Relaxed structures from a DFT study of interstitial F in HfZrO4 (P21)

They can include metastable forms and reference structures, such as a clean host or a free molecule. Learned potentials proposed many of the starting structures, and made any amorphous part.

A periodic cell (FHf16O64Zr16, atomic moments summing to 0.9 μB), relaxed in r2SCAN:
97
Lattice="-0.0046 0 10.5321 10.0993 0 5.2652 -0.0023 10.1551 5.266" pbc="T T T"
O 2.149 0.73 1.887
Zr 1.155 2.595 2.438
Zr 3.85 0.056 2.783
O 2.856 3.286 3.342
O 0.148 1.312 3.819
O 5.188 1.333 3.837
O 0.175 6.376 3.858
O 0.167 3.843 4.062
O 7.815 0.788 4.537
O 2.826 0.774 4.558
O 2.858 5.785 4.606
Hf 3.837 2.598 5.079
Hf 1.148 0.031 5.397
Hf 6.189 0.056 5.413
Hf 1.169 5.083 5.462
O 2.159 3.243 6.007
O 7.209 3.321 5.959
O 2.077 8.174 5.957
O 4.82 1.333 6.445
O 9.894 1.323 6.425
O 4.834 6.463 6.442
O 4.828 3.895 6.68
O 2.119 0.663 7.236
O 7.166 0.765 7.185
O 2.122 5.773 7.218
O 7.175 5.85 7.176
Zr 6.192 2.599 7.714
Zr 1.158 7.641 7.731
Zr 6.227 7.713 7.693
Zr 1.105 2.466 7.77
Zr 8.9 0.05 8.012
Zr 3.918 5.29 8.001
Zr 8.892 5.136 8.055
F 2.869 3.496 8.51
O 7.891 3.311 8.598
O 2.902 8.349 8.561
O 7.943 8.339 8.6
O 5.077 1.355 9.117
O 0.163 6.37 9.136
O 5.259 6.45 9.118
O 0.22 3.803 9.335
O 5.171 3.913 9.318
O 0.187 8.937 9.297
O 5.232 8.959 9.296
O 7.847 0.8 9.793
O 2.265 1.623 9.766
O 2.852 5.881 9.807
O 7.9 5.856 9.83
Hf 8.895 2.583 10.341
Hf 3.861 7.669 10.345
Hf 3.923 2.683 10.449
Hf 8.947 7.657 10.356
Hf 6.163 0.07 10.65
Hf 1.154 5.145 10.695
Hf 6.227 5.141 10.699
O 7.209 3.314 11.209
O 2.168 8.4 11.175
O 7.253 8.406 11.21
O 2.256 3.473 11.282
O 9.9 1.308 11.687
O 4.804 1.367 11.711
O 4.851 6.403 11.709
O 9.875 6.366 11.737
O 4.867 8.924 11.88
O 9.904 8.937 11.895
O 9.88 3.814 11.95
O 4.874 3.896 11.97
O 7.148 0.771 12.42
O 2.097 5.81 12.442
O 7.203 5.809 12.448
Zr 6.213 2.619 13.022
Zr 1.151 7.645 12.965
Zr 6.244 7.651 12.974
Zr 8.825 0.003 13.261
Zr 8.913 5.113 13.324
Zr 3.815 5.181 13.342
Zr 3.868 10.099 13.264
O 3.023 8.04 13.658
O 7.977 8.341 13.829
O 7.907 3.319 13.877
O 10.054 1.28 14.291
O 5.23 6.393 14.4
O 0.222 8.912 14.542
O 5.365 8.919 14.495
O 5.21 3.865 14.602
O 7.881 5.865 15.095
O 3.108 9.894 15.183
Hf 8.883 2.557 15.615
Hf 3.821 7.735 15.551
Hf 8.906 7.67 15.6
Hf 6.195 5.141 15.942
Hf 1.217 10.129 15.929
O 7.251 8.451 16.484
O 9.87 6.407 16.994
O 9.888 8.931 17.15
O 9.893 3.859 17.185
O 4.855 8.973 17.158

A periodic cell (FHf32O128Zr32, charge -1), relaxed in r2SCAN:
193
Lattice="10.1016 -10.1551 -0.0009 -10.1016 -10.1551 0.0009 -10.097 0 -10.5312" pbc="T T T"
Hf -13.966 -15.233 -10.368
Hf -13.973 -10.152 -10.361
Hf -3.898 -10.182 -10.366
Hf -19.018 -10.146 -10.362
Hf -8.953 -10.062 -10.38
Hf -13.942 -5.091 -10.407
Hf -8.923 -5.059 -10.376
Hf -8.916 -15.279 -10.331
O -7.917 -17.087 -9.902
O -7.901 -11.712 -9.853
O -2.901 -6.905 -9.873
O -12.942 -11.952 -9.841
O -2.824 -11.938 -9.824
O -12.959 -6.892 -9.833
O -7.899 -6.851 -9.844
O -7.891 -1.799 -9.841
O -5.058 -13.959 -9.409
O -10.202 -13.949 -9.323
O -15.345 -8.876 -9.338
O -5.259 -8.886 -9.349
O -0.184 -8.89 -9.342
O -10.325 -8.839 -9.325
O -10.28 -3.786 -9.344
O -5.227 -3.8 -9.347
O -10.431 -16.555 -9.21
O -5.257 -16.482 -9.161
O -15.326 -11.416 -9.126
O -10.303 -11.389 -9.137
O -5.235 -11.445 -9.077
O -0.167 -11.416 -9.135
O -10.282 -6.317 -9.141
O -5.241 -6.333 -9.137
O -7.455 -13.897 -8.949
O -7.942 -19.613 -8.609
O -12.955 -14.523 -8.621
O -2.839 -14.546 -8.625
O -13.007 -9.444 -8.606
O -7.95 -9.369 -8.611
O -2.896 -9.444 -8.614
O -7.936 -4.36 -8.62
Zr -8.931 -17.752 -8.076
F -8.586 -15.608 -8.11
Zr -13.955 -12.683 -8.073
Zr -3.853 -12.712 -8.077
Zr -8.891 -12.59 -8.11
Zr -13.988 -7.588 -8.065
Zr -8.92 -7.574 -8.063
Zr -3.867 -7.605 -8.082
Zr -8.909 -2.52 -8.07
Zr -6.323 -15.238 -7.788
Zr -11.242 -15.229 -7.733
Zr -16.33 -10.132 -7.73
Zr -11.295 -10.116 -7.728
Zr -6.245 -10.123 -7.745
Zr -1.185 -10.143 -7.748
Zr -11.272 -5.062 -7.736
Zr -6.227 -5.057 -7.742
O -7.105 -17.227 -7.22
O -12.265 -11.966 -7.191
O -2.142 -11.988 -7.197
O -12.258 -6.912 -7.196
O -7.208 -6.881 -7.191
O -2.181 -6.907 -7.195
O -7.198 -1.83 -7.199
O -7.258 -11.864 -7.128
O -4.929 -13.97 -6.73
O -9.91 -13.911 -6.68
O -14.946 -8.888 -6.662
O -9.923 -8.857 -6.673
O -4.873 -8.877 -6.679
O 0.182 -8.875 -6.682
O -9.916 -3.793 -6.671
O -4.861 -3.798 -6.686
O -4.848 -16.486 -6.484
O -14.954 -11.422 -6.461
O -9.925 -11.383 -6.467
O -4.851 -11.426 -6.459
O 0.204 -11.412 -6.471
O -9.908 -6.329 -6.463
O -4.854 -6.332 -6.478
O 0.116 -6.359 -6.401
O -7.292 -14.481 -6.036
O -2.219 -14.471 -5.976
O -12.301 -9.409 -5.957
O -7.258 -9.37 -5.964
O -2.207 -9.428 -5.974
O -7.25 -4.324 -5.979
O -2.195 -4.321 -5.983
O 2.872 -9.454 -5.948
Hf -6.229 -12.685 -5.464
Hf -6.209 -17.784 -5.44
Hf -11.276 -12.673 -5.446
Hf -1.171 -12.68 -5.445
Hf -11.278 -7.605 -5.438
Hf -6.222 -7.598 -5.443
Hf -1.201 -7.634 -5.429
Hf -6.224 -2.529 -5.44
Hf -8.955 -15.221 -5.109
Hf -3.887 -15.23 -5.118
Hf -13.976 -10.159 -5.088
Hf -3.888 -10.153 -5.105
Hf 1.179 -10.151 -5.099
Hf -8.922 -10.142 -5.109
Hf -8.927 -5.061 -5.101
Hf -3.867 -5.065 -5.114
O -2.856 -17.023 -4.574
O -7.896 -11.946 -4.564
O -2.847 -11.946 -4.567
O 2.203 -11.95 -4.565
O -7.899 -6.858 -4.573
O -2.853 -6.865 -4.567
O 2.201 -6.866 -4.597
O -2.853 -1.798 -4.562
O -5.248 -13.955 -4.1
O -0.205 -13.952 -4.072
O -10.292 -8.874 -4.075
O -5.249 -8.879 -4.074
O -0.194 -8.879 -4.073
O 4.861 -8.891 -4.059
O -5.242 -3.804 -4.093
O -0.203 -3.796 -4.076
O -5.232 -16.495 -3.874
O -0.183 -16.491 -3.869
O -10.281 -11.414 -3.865
O -5.233 -11.424 -3.867
O -0.183 -11.416 -3.869
O -5.226 -6.345 -3.889
O 4.868 -11.428 -3.847
O -0.177 -6.341 -3.844
O -7.941 -14.515 -3.376
O 2.153 -14.511 -3.369
O -2.893 -9.442 -3.353
O -2.897 -4.37 -3.351
O -2.886 -19.593 -3.346
O -2.898 -14.525 -3.349
O -7.951 -9.451 -3.345
O 2.158 -9.454 -3.34
Zr -3.875 -17.762 -2.804
Zr -8.916 -12.673 -2.81
Zr -3.861 -12.686 -2.807
Zr 1.184 -12.677 -2.795
Zr -8.917 -7.602 -2.805
Zr -3.874 -7.603 -2.811
Zr 1.196 -7.601 -2.811
Zr -3.893 -2.536 -2.77
Zr -6.233 -15.21 -2.487
Zr -1.178 -15.211 -2.472
Zr -11.289 -10.145 -2.468
Zr -6.238 -10.146 -2.479
Zr -1.186 -10.142 -2.476
Zr -6.238 -5.078 -2.509
Zr -1.179 -5.054 -2.481
Zr 3.859 -10.182 -2.434
O -7.181 -6.951 -1.966
O -2.155 -17.056 -1.938
O -7.202 -11.99 -1.932
O -2.154 -11.989 -1.923
O 2.873 -12.02 -1.884
O -2.17 -6.889 -1.926
O 2.893 -6.876 -1.94
O -2.166 -1.828 -1.925
O -4.866 -13.958 -1.418
O 0.182 -13.941 -1.402
O -9.926 -8.873 -1.412
O -4.865 -8.891 -1.413
O 5.225 -8.889 -1.41
O 0.154 -8.849 -1.424
O -4.903 -3.832 -1.441
O 0.191 -3.793 -1.419
O -4.858 -16.489 -1.216
O 0.213 -16.472 -1.211
O -9.902 -11.411 -1.203
O -4.851 -11.421 -1.204
O 0.181 -11.388 -1.2
O 5.204 -11.45 -1.153
O -4.847 -6.359 -1.23
O 0.194 -6.327 -1.205
O 2.815 -14.585 -0.776
O -2.191 -14.487 -0.698
O -7.241 -9.432 -0.708
O -2.207 -9.405 -0.707
O 7.883 -9.433 -0.706
O 2.816 -9.34 -0.735
O -2.187 -4.317 -0.718
O 2.854 -4.326 -0.716
Hf -1.194 -17.778 -0.189
Hf -6.218 -12.686 -0.177
Hf -1.157 -12.686 -0.171
Hf -6.211 -7.623 -0.195
Hf -1.184 -7.592 -0.182
Hf 3.875 -7.598 -0.182
Hf -1.168 -2.521 -0.175
Hf 3.749 -12.81 -0.044

A periodic cell (FHf32O128Zr32, charge +1), relaxed in r2SCAN:
193
Lattice="10.1016 -10.1551 -0.0009 -10.1016 -10.1551 0.0009 -10.097 0 -10.5312" pbc="T T T"
Hf -8.929 -15.242 -10.353
Hf -3.904 -10.159 -10.377
Hf -19.043 -10.147 -10.363
Hf -13.999 -10.147 -10.357
Hf -13.985 -5.073 -10.358
Hf -8.914 -5.04 -10.357
Hf -13.939 -15.189 -10.342
Hf -9.033 -10.238 -10.306
O -7.915 -17.051 -9.829
O -7.966 -12.087 -9.826
O -12.963 -11.964 -9.837
O -2.864 -11.94 -9.844
O -12.95 -6.875 -9.827
O -2.867 -6.877 -9.836
O -7.805 -6.731 -9.797
O -7.91 -1.785 -9.84
O -10.303 -13.967 -9.318
O -5.256 -13.949 -9.33
O -15.363 -8.873 -9.332
O -10.331 -8.87 -9.316
O -5.272 -8.853 -9.339
O -0.218 -8.881 -9.338
O -10.303 -3.795 -9.328
O -5.242 -3.796 -9.337
O -5.258 -11.407 -9.153
O -10.296 -16.505 -9.124
O -5.237 -16.493 -9.123
O -15.347 -11.416 -9.129
O -10.315 -11.43 -9.116
O -0.196 -11.415 -9.134
O -10.255 -6.339 -9.147
O -5.169 -6.307 -9.079
O -7.962 -19.607 -8.603
O -7.967 -14.579 -8.574
O -12.977 -14.509 -8.605
O -2.897 -14.514 -8.611
O -13.015 -9.457 -8.594
O -7.97 -9.496 -8.609
O -2.918 -9.454 -8.614
O -7.937 -4.312 -8.614
Zr -8.929 -17.764 -8.061
Zr -13.971 -12.673 -8.064
Zr -3.878 -12.678 -8.075
Zr -13.976 -7.605 -8.064
Zr -8.916 -7.611 -8.077
Zr -8.929 -2.511 -8.068
Zr -8.916 -12.717 -8.047
Zr -3.836 -7.614 -8.024
Zr -11.27 -15.216 -7.723
Zr -6.235 -15.225 -7.726
Zr -16.346 -10.141 -7.736
Zr -11.301 -10.136 -7.714
Zr -6.253 -10.148 -7.725
Zr -1.198 -10.147 -7.741
Zr -11.284 -5.065 -7.748
Zr -6.257 -5.056 -7.728
O -7.22 -17.069 -7.17
O -12.263 -11.979 -7.178
O -7.203 -11.998 -7.193
O -2.165 -11.988 -7.192
O -12.262 -6.903 -7.188
O -7.209 -6.916 -7.197
O -2.148 -6.901 -7.186
O -7.215 -1.825 -7.188
O -4.868 -13.955 -6.666
O -14.979 -8.88 -6.676
O -9.918 -8.872 -6.669
O -4.882 -8.882 -6.672
O 0.167 -8.887 -6.671
O -9.924 -3.802 -6.675
O -4.877 -3.809 -6.68
O -9.917 -13.971 -6.65
O -9.902 -16.502 -6.451
O -4.863 -16.498 -6.454
O -14.956 -11.42 -6.482
O -9.909 -11.421 -6.466
O -4.86 -11.415 -6.479
O 0.188 -11.416 -6.468
O -9.905 -6.343 -6.485
O -4.862 -6.344 -6.451
O -2.198 -14.498 -5.967
O -12.3 -9.398 -5.963
O -7.257 -9.422 -5.965
O -2.217 -9.397 -5.975
O 2.843 -9.411 -5.957
O -7.258 -4.34 -5.968
O -2.206 -4.338 -5.964
O -7.248 -14.498 -5.947
Hf -6.22 -2.548 -5.455
Hf -6.24 -17.765 -5.437
Hf -11.267 -12.7 -5.431
Hf -6.234 -12.681 -5.447
Hf -1.173 -12.693 -5.444
Hf -11.271 -7.602 -5.438
Hf -6.235 -7.612 -5.431
Hf -1.179 -7.611 -5.438
Hf -8.918 -15.246 -5.074
Hf -3.864 -15.235 -5.104
Hf -13.965 -10.158 -5.128
Hf -8.941 -10.151 -5.095
Hf 1.173 -10.167 -5.107
Hf -3.896 -10.139 -5.106
Hf -8.937 -5.086 -5.103
Hf -3.882 -5.082 -5.094
O -2.866 -17.037 -4.563
O -7.906 -11.95 -4.569
O -2.838 -11.926 -4.566
O 2.221 -11.932 -4.567
O -7.921 -6.892 -4.577
O -2.859 -6.884 -4.567
O -2.831 -1.792 -4.565
O 2.196 -6.9 -4.505
O -0.197 -13.96 -4.071
O -5.235 -13.935 -4.068
O -10.32 -8.885 -4.067
O -5.258 -8.873 -4.067
O -0.185 -8.881 -4.067
O 4.86 -8.889 -4.097
O -5.243 -3.81 -4.069
O -0.185 -3.817 -4.056
O -0.196 -16.501 -3.873
O 4.902 -11.451 -3.92
O -10.284 -11.424 -3.862
O -5.239 -11.408 -3.879
O -0.174 -11.424 -3.869
O -0.2 -6.365 -3.853
O -5.244 -6.341 -3.853
O -5.252 -16.489 -3.832
O 2.134 -14.566 -3.353
O -2.932 -19.614 -3.334
O -7.924 -14.515 -3.34
O -2.9 -14.513 -3.346
O -7.963 -9.451 -3.341
O -2.912 -9.444 -3.349
O 2.167 -9.442 -3.311
O -2.884 -4.382 -3.342
Zr -3.877 -17.773 -2.795
Zr -8.92 -12.68 -2.798
Zr 1.185 -12.716 -2.803
Zr -3.862 -12.647 -2.814
Zr 1.091 -7.68 -2.8
Zr -8.928 -7.612 -2.797
Zr -3.882 -7.597 -2.792
Zr -3.846 -2.555 -2.8
Zr 3.917 -10.23 -2.605
Zr -1.188 -15.23 -2.477
Zr -6.163 -15.085 -2.505
Zr -11.299 -10.152 -2.476
Zr -1.234 -10.188 -2.481
Zr -6.245 -10.138 -2.471
Zr -6.243 -5.053 -2.46
Zr -1.18 -5.068 -2.457
O 2.983 -12.178 -2.024
F 2.889 -6.769 -1.955
O -2.184 -17.058 -1.928
O -7.201 -11.996 -1.933
O -2.164 -12.007 -1.915
O -7.219 -6.911 -1.929
O -2.159 -6.897 -1.919
O -2.141 -1.85 -1.931
O 0.183 -13.982 -1.405
O -4.835 -13.904 -1.398
O -9.952 -8.887 -1.406
O -4.892 -8.87 -1.408
O 0.059 -8.926 -1.444
O 5.067 -8.84 -1.411
O -4.854 -3.812 -1.387
O 0.188 -3.809 -1.397
O 5.283 -11.418 -1.255
O 0.181 -16.507 -1.199
O -4.876 -16.427 -1.203
O 0.182 -11.462 -1.204
O -9.914 -11.419 -1.201
O -4.866 -11.395 -1.206
O 0.25 -6.377 -1.207
O -4.862 -6.34 -1.196
O 2.856 -10.14 -0.773
O -2.185 -14.502 -0.7
O 2.862 -14.54 -0.674
O -7.271 -9.411 -0.705
O -2.246 -9.419 -0.695
O 7.84 -9.394 -0.726
O -2.197 -4.343 -0.695
O 2.875 -4.329 -0.721
O 2.445 -8.746 -0.608
Hf -1.192 -17.768 -0.175
Hf -6.229 -12.67 -0.16
Hf -1.185 -12.721 -0.164
Hf 3.86 -12.7 -0.19
Hf -6.237 -7.61 -0.176
Hf -1.194 -7.624 -0.181
Hf -1.182 -2.534 -0.166
Hf 4.006 -7.468 -0.044

A periodic cell (FHf32O128Zr32, charge +3), relaxed in r2SCAN:
193
Lattice="10.1016 -10.1551 -0.0009 -10.1016 -10.1551 0.0009 -10.097 0 -10.5312" pbc="T T T"
Hf -13.963 -15.221 -10.35
Hf -19.022 -10.163 -10.351
Hf -8.92 -10.164 -10.373
Hf -13.964 -10.14 -10.356
Hf -13.964 -5.075 -10.35
Hf -8.926 -5.067 -10.376
Hf -8.908 -15.225 -10.344
Hf -3.866 -10.163 -10.347
O -7.879 -17.008 -9.821
O -12.946 -11.952 -9.838
O -7.901 -11.964 -9.834
O -2.835 -11.948 -9.803
O -12.915 -6.855 -9.815
O -7.882 -6.859 -9.837
O -2.839 -6.875 -9.848
O -7.902 -1.808 -9.813
O -10.298 -13.959 -9.33
O -5.226 -13.959 -9.313
O -15.332 -8.877 -9.328
O -10.278 -8.886 -9.34
O -5.227 -8.88 -9.326
O -0.201 -8.892 -9.343
O -10.29 -3.816 -9.342
O -5.246 -3.803 -9.326
O -10.251 -6.354 -9.161
O -10.276 -16.504 -9.128
O -5.203 -16.503 -9.107
O -15.325 -11.419 -9.137
O -10.286 -11.424 -9.143
O -5.233 -11.419 -9.129
O -0.176 -11.44 -9.108
O -5.211 -6.337 -9.122
O -7.939 -19.602 -8.612
O -12.977 -14.52 -8.624
O -7.95 -14.517 -8.595
O -7.921 -9.453 -8.625
O -2.878 -9.463 -8.602
O -12.984 -9.444 -8.622
O -7.962 -4.39 -8.591
O -2.873 -14.526 -8.527
Zr -8.929 -17.769 -8.069
Zr -13.963 -12.689 -8.059
Zr -8.933 -12.673 -8.07
Zr -3.861 -12.661 -8.075
Zr -13.937 -7.625 -8.066
Zr -8.848 -7.616 -8.096
Zr -3.852 -7.6 -8.06
Zr -8.913 -2.557 -8.044
Zr -6.272 -15.243 -7.769
Zr -16.328 -10.155 -7.751
Zr -11.281 -10.163 -7.759
Zr -11.231 -5.131 -7.837
Zr -11.271 -15.226 -7.725
Zr -1.177 -10.16 -7.731
Zr -6.214 -10.133 -7.732
Zr -6.218 -5.07 -7.736
O -7.22 -17.074 -7.195
O -12.26 -11.974 -7.186
O -7.218 -11.978 -7.184
O -12.199 -6.933 -7.212
O -7.149 -6.937 -7.209
O -2.141 -6.919 -7.19
O -7.205 -1.835 -7.191
O -2.151 -12.056 -7.127
O -9.899 -13.961 -6.662
O -4.873 -13.948 -6.651
O -14.964 -8.883 -6.673
O -9.885 -8.899 -6.693
O -4.834 -8.883 -6.663
O 0.187 -8.891 -6.673
O -4.871 -3.801 -6.665
O -10.048 -3.824 -6.64
O -9.897 -16.5 -6.459
O -14.95 -11.414 -6.467
O -9.911 -11.42 -6.471
O -4.849 -11.418 -6.472
O 0.224 -11.418 -6.457
O -9.799 -6.367 -6.518
O -4.831 -6.332 -6.463
O -4.907 -16.512 -6.445
O -2.174 -9.455 -5.951
O -12.298 -9.363 -5.993
O -7.226 -9.427 -5.965
O 2.857 -9.428 -5.973
O -7.271 -4.318 -5.977
O -2.198 -4.323 -5.972
O -7.201 -14.515 -5.938
O -2.324 -14.681 -5.824
Hf -6.265 -12.637 -5.453
Hf -11.105 -7.691 -5.536
Hf -6.277 -17.828 -5.445
Hf -11.27 -12.693 -5.428
Hf -1.106 -12.6 -5.383
Hf -6.182 -7.613 -5.436
Hf -1.165 -7.616 -5.434
Hf -6.214 -2.526 -5.438
Hf -8.929 -15.227 -5.09
Hf -4.26 -15.172 -5.116
Hf -8.898 -10.188 -5.105
Hf -3.871 -10.152 -5.099
Hf -13.968 -10.143 -5.106
Hf 1.179 -10.136 -5.091
Hf -8.878 -5.103 -5.074
Hf -3.867 -5.069 -5.089
O -1.746 -15.705 -4.906
O -2.763 -16.756 -4.705
O -7.916 -11.973 -4.558
O 2.203 -11.946 -4.557
O -7.846 -6.874 -4.57
O -2.835 -6.876 -4.562
O 2.213 -6.875 -4.557
O -2.872 -12.033 -4.545
O -2.822 -1.745 -4.547
O -10.255 -8.912 -4.1
O -5.228 -8.868 -4.06
O -0.189 -8.877 -4.058
O 4.882 -8.854 -4.055
O -5.244 -3.789 -4.064
O -0.193 -3.802 -4.062
O -0.238 -13.972 -4.042
O -5.335 -13.893 -3.991
O -10.272 -11.429 -3.85
O -5.246 -11.381 -3.868
O -0.185 -11.415 -3.875
O 4.884 -11.399 -3.866
O -0.173 -6.34 -3.866
O -0.051 -16.566 -3.794
O -5.181 -16.487 -3.833
O -5.207 -6.329 -3.85
O -2.843 -19.469 -3.399
O -7.925 -9.473 -3.353
O 2.17 -9.437 -3.355
O -7.965 -14.547 -3.316
F -3.008 -14.523 -3.286
O 2.159 -14.516 -3.339
O -2.899 -9.477 -3.339
O -2.883 -4.349 -3.341
Zr -8.921 -12.687 -2.776
Zr 1.207 -12.679 -2.795
Zr -8.844 -7.663 -2.772
Zr -3.857 -7.604 -2.795
Zr 1.181 -7.598 -2.793
Zr -3.866 -2.522 -2.794
Zr -3.914 -17.81 -2.671
Zr -3.934 -12.574 -2.739
Zr 3.851 -10.16 -2.469
Zr -11.28 -10.144 -2.486
Zr -1.183 -10.135 -2.458
Zr -6.212 -5.057 -2.458
Zr -1.183 -5.069 -2.472
Zr -1.066 -15.262 -2.41
Zr -6.28 -15.215 -2.404
Zr -6.232 -10.118 -2.45
O -2.174 -17.018 -1.98
O -7.198 -11.98 -1.912
O -2.17 -11.992 -1.93
O 2.898 -11.985 -1.918
O -7.179 -6.897 -1.913
O -2.144 -6.912 -1.923
O 2.906 -6.909 -1.914
O -2.168 -1.798 -1.905
O 0.222 -13.968 -1.387
O -4.854 -13.944 -1.393
O -9.936 -8.884 -1.415
O -4.863 -8.869 -1.39
O 0.192 -8.886 -1.407
O 5.222 -8.888 -1.388
O -4.858 -3.795 -1.393
O 0.178 -3.802 -1.397
O -4.864 -16.498 -1.168
O 0.186 -16.49 -1.186
O -9.907 -11.416 -1.192
O -4.856 -11.396 -1.201
O 0.188 -11.429 -1.213
O 5.247 -11.412 -1.195
O -4.837 -6.328 -1.181
O 0.209 -6.342 -1.206
O -2.189 -14.501 -0.758
O 2.866 -14.492 -0.688
O -7.269 -9.386 -0.705
O -2.195 -9.411 -0.706
O 2.853 -9.414 -0.703
O 7.863 -9.376 -0.736
O -2.199 -4.328 -0.68
O 2.855 -4.321 -0.682
Hf -1.178 -17.781 -0.166
Hf -1.178 -12.697 -0.173
Hf 3.885 -12.693 -0.16
Hf -6.208 -7.602 -0.155
Hf -1.161 -7.623 -0.183
Hf -1.169 -2.531 -0.172
Hf -6.226 -12.678 -0.148
Hf 3.873 -7.619 -0.143

A periodic cell (FHf32O128Zr32, atomic moments summing to 0.9 μB), relaxed in r2SCAN:
193
Lattice="10.1016 -10.1551 -0.0009 -10.1016 -10.1551 0.0009 -10.097 0 -10.5312" pbc="T T T"
Hf -8.86 -10.222 -10.382
Hf -3.905 -10.153 -10.378
Hf -19.037 -10.138 -10.362
Hf -13.994 -10.145 -10.354
Hf -13.995 -5.054 -10.364
Hf -8.916 -5.029 -10.352
Hf -13.946 -15.201 -10.344
Hf -8.925 -15.232 -10.344
O -7.92 -17.056 -9.833
O -8.002 -12.191 -9.819
O -12.945 -11.958 -9.834
O -2.845 -11.933 -9.839
O -12.955 -6.87 -9.827
O -2.858 -6.874 -9.834
O -7.901 -1.772 -9.838
O -7.788 -6.677 -9.748
O -10.275 -8.864 -9.351
O -10.32 -13.965 -9.307
O -5.267 -13.926 -9.335
O -15.359 -8.868 -9.33
O -0.212 -8.875 -9.339
O -5.261 -8.842 -9.329
O -10.302 -3.785 -9.326
O -5.24 -3.793 -9.341
O -10.296 -16.502 -9.118
O -5.24 -16.483 -9.126
O -15.335 -11.414 -9.123
O -10.277 -11.406 -9.144
O -5.229 -11.397 -9.14
O -0.188 -11.406 -9.137
O -10.263 -6.328 -9.136
O -5.179 -6.313 -9.085
O -7.956 -19.603 -8.598
O -12.99 -14.526 -8.596
O -2.903 -14.514 -8.61
O -7.923 -9.465 -8.633
O -12.994 -9.439 -8.603
O -2.911 -9.442 -8.616
O -7.935 -4.289 -8.608
O -7.989 -14.608 -8.549
Zr -8.923 -17.757 -8.06
Zr -13.959 -12.679 -8.064
Zr -3.879 -12.679 -8.079
Zr -13.974 -7.597 -8.069
Zr -8.923 -7.607 -8.088
Zr -8.924 -2.499 -8.066
Zr -8.932 -12.715 -8.042
Zr -3.839 -7.598 -8.033
Zr -11.274 -10.14 -7.752
Zr -11.275 -15.218 -7.717
Zr -6.238 -15.218 -7.731
Zr -16.338 -10.136 -7.732
Zr -6.232 -10.143 -7.723
Zr -1.197 -10.139 -7.744
Zr -11.287 -5.062 -7.746
Zr -6.258 -5.062 -7.738
O -7.213 -17.071 -7.17
O -12.243 -11.987 -7.194
O -7.202 -11.992 -7.199
O -2.163 -11.983 -7.191
O -12.267 -6.896 -7.188
O -7.212 -6.913 -7.185
O -2.145 -6.903 -7.178
O -7.205 -1.817 -7.191
O -4.87 -13.951 -6.665
O -14.974 -8.877 -6.67
O -9.914 -8.877 -6.683
O -4.87 -8.876 -6.667
O 0.173 -8.885 -6.677
O -9.924 -3.8 -6.676
O -4.882 -3.806 -6.683
O -9.921 -13.976 -6.638
O -4.859 -16.49 -6.458
O -14.945 -11.417 -6.478
O -9.904 -11.418 -6.467
O -4.854 -11.412 -6.471
O 0.191 -11.413 -6.48
O -9.913 -6.347 -6.483
O -4.859 -6.341 -6.452
O -9.901 -16.504 -6.439
O -2.2 -14.491 -5.966
O -12.297 -9.405 -5.972
O -7.249 -9.422 -5.969
O -2.207 -9.401 -5.969
O -7.256 -4.345 -5.964
O -2.211 -4.328 -5.963
O -7.245 -14.498 -5.939
O 2.852 -9.414 -5.947
Hf -6.234 -12.676 -5.45
Hf -6.215 -2.544 -5.453
Hf -6.232 -17.763 -5.429
Hf -11.265 -12.695 -5.431
Hf -1.17 -12.687 -5.448
Hf -11.283 -7.611 -5.442
Hf -6.234 -7.604 -5.43
Hf -1.166 -7.614 -5.423
Hf -8.912 -15.262 -5.056
Hf -3.866 -15.229 -5.103
Hf 1.176 -10.174 -5.113
Hf -13.973 -10.141 -5.113
Hf -8.935 -10.146 -5.098
Hf -3.893 -10.131 -5.105
Hf -8.939 -5.093 -5.108
Hf -3.883 -5.081 -5.093
O -2.869 -17.035 -4.564
O 2.194 -11.968 -4.602
O -7.9 -11.942 -4.57
O -2.833 -11.92 -4.559
O -7.93 -6.907 -4.585
O -2.854 -6.88 -4.564
O -2.831 -1.782 -4.57
O 2.201 -6.929 -4.5
O -0.202 -13.962 -4.072
O -5.224 -13.916 -4.067
O -10.313 -8.885 -4.074
O -5.258 -8.866 -4.067
O -0.165 -8.89 -4.08
O 4.854 -8.871 -4.074
O -5.236 -3.802 -4.072
O -0.181 -3.818 -4.056
O -0.205 -16.504 -3.869
O -10.276 -11.422 -3.867
O -5.231 -11.399 -3.874
O -0.185 -11.432 -3.893
O 4.892 -11.428 -3.911
O -5.248 -6.329 -3.852
O -5.244 -16.466 -3.833
O -0.178 -6.375 -3.825
O 2.11 -14.611 -3.35
O -2.915 -9.433 -3.352
O -2.916 -19.597 -3.337
O -7.912 -14.498 -3.344
O -2.897 -14.51 -3.342
O 2.151 -9.531 -3.284
O -7.96 -9.448 -3.341
O -2.877 -4.388 -3.343
Zr -3.89 -17.766 -2.794
Zr -8.917 -12.677 -2.797
Zr 1.185 -12.731 -2.827
Zr -3.848 -12.64 -2.812
Zr -8.925 -7.601 -2.799
Zr -3.886 -7.583 -2.788
Zr -3.841 -2.549 -2.808
Zr 1.133 -7.73 -2.74
Zr -1.188 -15.222 -2.463
Zr -6.152 -15.062 -2.5
Zr 3.896 -10.261 -2.514
Zr -11.294 -10.152 -2.479
Zr -1.239 -10.194 -2.506
Zr -6.242 -10.13 -2.472
Zr -1.174 -5.081 -2.453
Zr -6.25 -5.028 -2.445
O 3.042 -12.32 -2.121
F 2.886 -6.686 -1.997
O -2.109 -1.86 -1.95
O -2.192 -17.047 -1.918
O -7.191 -11.991 -1.936
O -2.141 -12.011 -1.91
O -7.216 -6.912 -1.932
O -2.17 -6.888 -1.911
O -0.016 -8.914 -1.484
O 0.187 -13.972 -1.396
O -4.821 -13.9 -1.393
O -9.948 -8.881 -1.411
O -4.892 -8.864 -1.408
O 5.095 -8.847 -1.399
O -4.844 -3.808 -1.382
O 0.194 -3.811 -1.398
O 5.38 -11.441 -1.283
O 0.18 -16.5 -1.193
O -4.91 -16.442 -1.189
O -9.897 -11.413 -1.201
O -4.855 -11.392 -1.206
O 0.245 -11.442 -1.238
O 0.25 -6.382 -1.18
O -4.865 -6.333 -1.198
O 2.871 -14.556 -0.659
O -2.182 -14.491 -0.688
O -7.265 -9.409 -0.704
O -2.257 -9.425 -0.702
O 7.853 -9.4 -0.722
O 2.294 -8.576 -0.744
O -2.194 -4.336 -0.689
O 2.87 -4.3 -0.72
O 3.125 -10.457 -0.594
Hf -1.187 -17.766 -0.173
Hf -6.225 -12.662 -0.157
Hf -1.145 -12.687 -0.158
Hf 3.852 -12.641 -0.215
Hf -6.237 -7.601 -0.178
Hf -1.195 -7.638 -0.174
Hf -1.179 -2.53 -0.174
Hf 3.951 -7.528 -0.064
